Relaxed crystal structures

CsNpO4 (P4/nmm), relaxed in r2SCAN:
{"group": "P4/nmm", "origin": 2, "cell": {"a": 4.273, "c": 11.752}, "sites": [["Cs", "2c", 0.25, 0.25, 0.8772], ["Np", "2c", 0.25, 0.25, 0.3255], ["O", "2c", 0.25, 0.25, 0.1656], ["O", "2c", 0.25, 0.25, 0.4756], ["O", "4f", 0.75, 0.25, 0.3117]]}

CsNp2O7 (P4/nmm), relaxed in r2SCAN:
{"group": "P4/nmm", "origin": 2, "cell": {"a": 5.887, "c": 10.676}, "sites": [["Cs", "2a", 0.75, 0.25, 0], ["Np", "2c", 0.25, 0.25, 0.3053], ["Np", "2c", 0.25, 0.25, 0.6894], ["O", "2c", 0.25, 0.25, 0.1282], ["O", "2c", 0.25, 0.25, 0.5097], ["O", "2c", 0.25, 0.25, 0.86], ["O", "8j", 0.0098, 0.0098, 0.3061]]}

CsNp2O7 (P21), relaxed in r2SCAN:
{"group": "P2_1", "cell": {"a": 5.879, "b": 5.762, "c": 10.659, "beta": 90.27}, "sites": [["Cs", "2a", 0.7668, 0, -0.0017], ["Np", "2a", 0.7521, 0.5188, 0.3129], ["Np", "2a", 0.2533, 0.0186, 0.3079], ["O", "2a", 0.6943, 0.4982, 0.1438], ["O", "2a", 0.3076, 0.0026, 0.1342], ["O", "2a", 0.8196, 0.5417, 0.49], ["O", "2a", 0.9384, 0.7841, 0.28], ["O", "2a", 0.5665, 0.2547, 0.3415], ["O", "2a", 0.063, 0.2852, 0.281], ["O", "2a", 0.4392, 0.7534, 0.3383]]}

KNp2O7 (Cmcm), relaxed in r2SCAN:
{"group": "Cmcm", "cell": {"a": 5.967, "b": 16.484, "c": 5.97}, "sites": [["K", "4c", 0, 0.2501, 0.25], ["Np", "4c", 0, 0.6202, 0.25], ["Np", "4c", 0, 0.8777, 0.25], ["O", "4c", 0, 0.5099, 0.25], ["O", "4c", 0, 0.7598, 0.25], ["O", "4c", 0, 0.9847, 0.25], ["O", "16h", 0.2394, 0.3657, 0.5113]]}

RbNp2O6 (P21/m), relaxed in r2SCAN:
{"group": "P2_1/m", "cell": {"a": 6.035, "b": 6.035, "c": 8.584, "beta": 90.57}, "sites": [["Rb", "2e", 0.2505, 0.25, 0], ["Np", "2e", 0.7523, 0.25, 0.2536], ["Np", "2e", 0.7483, 0.25, 0.7412], ["O", "2e", 0.7542, 0.25, 0.5224], ["O", "2e", 0.7477, 0.25, 0.9666], ["O", "4f", 0.9823, 0.4797, 0.2415], ["O", "4f", 0.5226, 0.4799, 0.2417]]}

TlNp2O6 (P4/nmm), relaxed in r2SCAN:
{"group": "P4/nmm", "origin": 2, "cell": {"a": 6.037, "c": 8.567}, "sites": [["Tl", "2a", 0.75, 0.25, 0], ["Np", "2c", 0.25, 0.25, 0.2537], ["Np", "2c", 0.25, 0.25, 0.7419], ["O", "2c", 0.25, 0.25, 0.5226], ["O", "2c", 0.25, 0.25, 0.9681], ["O", "8j", 0.02, 0.02, 0.2442]]}

Tl2Np2O7 (C2/m), relaxed in r2SCAN:
{"group": "C2/m", "cell": {"a": 14.15, "b": 4.355, "c": 6.796, "beta": 111.45}, "sites": [["Tl", "4i", 0.3884, 0, 0.555], ["Np", "4i", 0.1492, 0, -0.0035], ["O", "4i", 0.2007, 0, 0.2899], ["O", "4i", 0.101, 0, 0.7078], ["O", "4i", 0.3092, 0, 0.0037], ["O", "2a", 0, 0, 0]]}

BaNpO3 (Pnma), relaxed in r2SCAN:
{"group": "Pbnm", "cell": {"a": 6.243, "b": 6.223, "c": 8.778}, "sites": [["Ba", "4c", 0.993, 0.0191, 0.25], ["Np", "4b", 0.5, 0, 0], ["O", "4c", 0.0776, 0.4861, 0.25], ["O", "8d", 0.7254, 0.275, 0.042]]}

CsNpO4 (P21/c), relaxed in r2SCAN:
{"group": "P2_1/a", "cell": {"a": 5.952, "b": 5.833, "c": 6.517, "beta": 89.84}, "sites": [["Cs", "2d", 0, 0.5, 0.5], ["Np", "2a", 0, 0, 0], ["O", "4e", -0.0016, 0.0289, 0.2803], ["O", "4e", 0.1799, 0.2787, -0.0245]]}

TlNp2O6 (P4bm), relaxed in r2SCAN:
{"group": "P4bm", "cell": {"a": 6.038, "c": 8.525}, "sites": [["Tl", "2a", 0, 0, 0], ["Np", "2b", 0, 0.5, 0.2694], ["Np", "2b", 0, 0.5, 0.7569], ["O", "2b", 0, 0.5, 0.5293], ["O", "2b", 0, 0.5, 0.9955], ["O", "4c", 0.2226, 0.7226, 0.263], ["O", "4c", 0.268, 0.768, 0.7659]]}

NpO3 (Pnma), relaxed in r2SCAN:
{"group": "Pbnm", "cell": {"a": 5.836, "b": 5.765, "c": 8.112}, "sites": [["Np", "4b", 0.5, 0, 0], ["O", "4c", 0.0621, 0.4822, 0.25], ["O", "8d", 0.6939, 0.2547, 0.0334]]}
